Relaxed structures from a DFT study of interstitial H in amorphous In-Ga-Zn oxide (In:Ga:Zn = 1:4:1)

They can include metastable forms and reference structures, such as a clean host or a free molecule. Learned potentials proposed many of the starting structures, and made any amorphous part.

A periodic cell (Ga48HIn12O102Zn12, charge -1), relaxed in HSE06:
175
Lattice="12.9534 0 0 0 12.9534 0 0 0 12.9534" pbc="T T T"
O 12.29 5.287 0.103
O 3.698 12.111 0.066
Zn 9.085 3.888 0.249
O 1.868 8.945 0.222
Ga 0.392 10.055 0.308
O 8.947 9.313 0.383
O 9.931 6.647 0.661
O 7.053 7.115 0.83
O 2.539 3.296 0.928
O 4.885 4.829 1.114
Ga 2.938 5.202 1.234
H 7.538 5.819 1.212
Zn 10.638 8.354 1.272
Zn 7.415 9.976 1.444
O 1.271 0.19 1.566
O 7.807 4.889 1.564
Zn 5.369 6.859 1.564
Ga 9.64 12.505 1.619
In 7.091 1.862 1.785
O 10.35 3.691 1.782
O 3.52 6.913 1.82
O 9.149 1.304 1.904
In 2.91 11.92 1.939
In 12.401 4.56 1.984
Zn 2.728 8.647 2.025
O 0.628 10.692 2.075
O 11.363 0.067 2.153
O 12.724 2.567 2.323
O 1.424 5.21 2.425
O 8.343 11.473 2.373
In 1.827 2.034 2.51
Ga 10.887 1.968 2.489
O 3.711 10.201 2.501
O 6.46 9.047 2.864
Ga 12.898 12.365 2.92
O 3.545 0.702 2.957
Zn 6.253 4.305 3.047
In 9.351 5.183 2.979
O 11.188 8.83 3.005
O 1.396 7.987 3.276
O 6.559 0.588 3.531
O 11.364 5.543 3.539
O 8.914 7.193 3.572
O 5.883 6.319 3.695
In 0.057 9.41 3.736
Ga 1.751 6.318 3.839
Ga 7.165 7.662 3.807
Ga 4.967 1.388 3.892
Zn 4.998 9.889 3.9
Ga 7.717 12.179 3.948
O 4.802 3.221 4.015
O 0.967 0.485 4.073
O 7.986 4.043 4.102
O 11.081 2.016 4.356
O 1.779 3.022 4.368
Ga 10.037 8.439 4.363
O 12.26 11.306 4.378
O 3.26 5.606 4.648
Zn 0.053 2.107 4.828
O 6.585 11.067 4.885
Ga 3.303 3.78 4.957
O 4.054 8.424 5.049
O 9.173 12.673 4.959
Ga 4.673 6.695 5.125
O 9.213 9.894 5.066
Zn 2.57 12.86 5.064
Ga 11.814 6.018 5.223
O 3.614 11.141 5.236
O 0.696 6.156 5.398
O 4.354 0.86 5.615
Ga 10.112 1.204 5.645
O 11.209 7.721 5.619
O 7.18 8.077 5.627
O 1.087 9.677 5.631
Ga 7.978 3.758 5.879
Ga 2.912 9.57 5.97
Ga 0.112 11.233 6.049
Ga 7.495 9.848 6.097
Ga 9.998 11.337 6.098
In 5.234 11.92 6.37
O 11.312 4.886 6.542
O 9.159 2.438 6.586
O 8.439 5.375 6.637
O 5.417 5.918 6.633
O 1.335 12.475 6.596
O 6.59 2.897 6.708
O 3.572 3.362 6.746
O 12.662 2.098 6.79
O 11.557 10.506 6.849
O 10.859 12.95 6.857
Ga 5.013 2.027 6.966
O 5.827 10.028 7.058
Ga 1.25 6.136 7.178
In 7.119 6.834 7.341
O 8.609 10.86 7.277
O 6.344 0.412 7.484
O 2.976 6.438 7.538
Ga 12.199 3.666 7.644
In 11.64 8.634 7.551
Ga 0.657 0.771 7.727
O 0.944 4.42 7.767
O 2.881 9.428 7.824
In 7.875 1.737 8.147
In 9.921 5.547 8.07
O 0.206 7.336 8.115
Ga 2.359 3.311 8.222
Ga 4.47 5.382 8.191
O 4.221 12.013 8.224
O 10.123 7.603 8.399
O 7.407 8.557 8.503
O 4.37 1.703 8.696
Ga 10.97 0.146 8.785
Ga 6.127 9.838 8.82
O 12.779 12.508 8.825
O 1.491 1.871 8.903
Zn 3.299 7.836 8.874
O 9.104 0.138 8.983
O 5.927 4.239 8.974
Ga 3.307 10.716 9.028
Ga 8.517 11.354 9.049
O 11.22 4.31 9.085
Ga 5.501 0.074 9.204
O 8.117 6.177 9.225
O 8.609 3.386 9.336
O 3.436 4.26 9.331
O 4.991 6.876 9.261
O 11.394 1.828 9.505
O 6.759 11.426 9.56
Ga 8.804 8.085 9.684
O 12.533 9.529 9.658
Ga 4.85 3.026 9.851
Ga 7.429 4.648 9.945
Ga 0.3 7.865 9.922
O 6.618 1.533 9.996
O 4.684 9.692 10.013
O 9.187 9.949 10.067
Ga 0.046 11.255 10.22
O 2.086 11.398 10.183
Ga 10.222 3.132 10.266
O 2.07 7.881 10.395
Zn 0.223 2.06 10.508
O 11.079 11.931 10.505
O 12.494 6.529 10.931
Ga 5.705 6.848 10.927
O 4.697 12.683 10.859
O 1.2 3.653 11.21
O 6.967 8.207 11.203
O 9.601 7.445 11.254
O 9.398 1.682 11.419
O 6.418 5.264 11.438
Ga 2.92 12.552 11.368
Ga 7.569 1.504 11.563
O 9.982 4.483 11.575
Ga 10.67 0.386 11.697
O 2.005 1.138 11.689
O 4.451 3.046 11.671
Ga 5.546 9.342 11.68
Ga 0.654 5.284 11.807
In 10.209 10.252 11.825
Ga 10.846 6.104 12.023
O 12.114 1.405 12.077
Ga 2.619 2.841 12.113
Ga 2.652 7.677 12.129
O 4.51 7.806 12.078
O 0.396 11.473 12.083
O 7.357 3.116 12.447
O 2.258 5.907 12.516
Ga 5.495 12.249 12.488
Ga 5.759 4.003 12.719
Ga 8.409 7.626 12.715
O 9.902 12.086 12.825
Zn 0.453 0.34 12.86
O 6.844 0.431 12.889
O 11.736 9.285 12.875
O 6.094 10.549 12.874
